Relaxed crystal structures

MnSb4Se7 (C2/m), relaxed in r2SCAN+rVV10:
{"group": "C2/m", "cell": {"a": 13.26, "b": 4.017, "c": 12.391, "beta": 105.37}, "sites": [["Mn", "2a", 0, 0, 0], ["Sb", "4i", 0.1244, 0, 0.4365], ["Sb", "4i", 0.3277, 0, 0.1554], ["Se", "2d", 0, 0.5, 0.5], ["Se", "4i", 0.0261, 0, 0.8006], ["Se", "4i", 0.2599, 0, 0.6415], ["Se", "4i", 0.3504, 0, 0.9508]]}

Cs4MnSe4 (Ama2), relaxed in r2SCAN+rVV10:
{"group": "Ama2", "cell": {"a": 6.369, "b": 20.293, "c": 10.755}, "sites": [["Mn", "4a", 0, 0, 0], ["Cs", "4b", 0.25, 0.11, 0.7706], ["Cs", "4b", 0.25, 0.8456, 0.1376], ["Cs", "4b", 0.25, 0.2612, 0.2619], ["Cs", "4b", 0.25, 0.552, 0.9253], ["Se", "4b", 0.25, 0.0752, 0.1162], ["Se", "4b", 0.25, 0.9374, 0.8602], ["Se", "4b", 0.25, 0.2581, 0.9353], ["Se", "4b", 0.25, 0.3726, -0.0074]]}
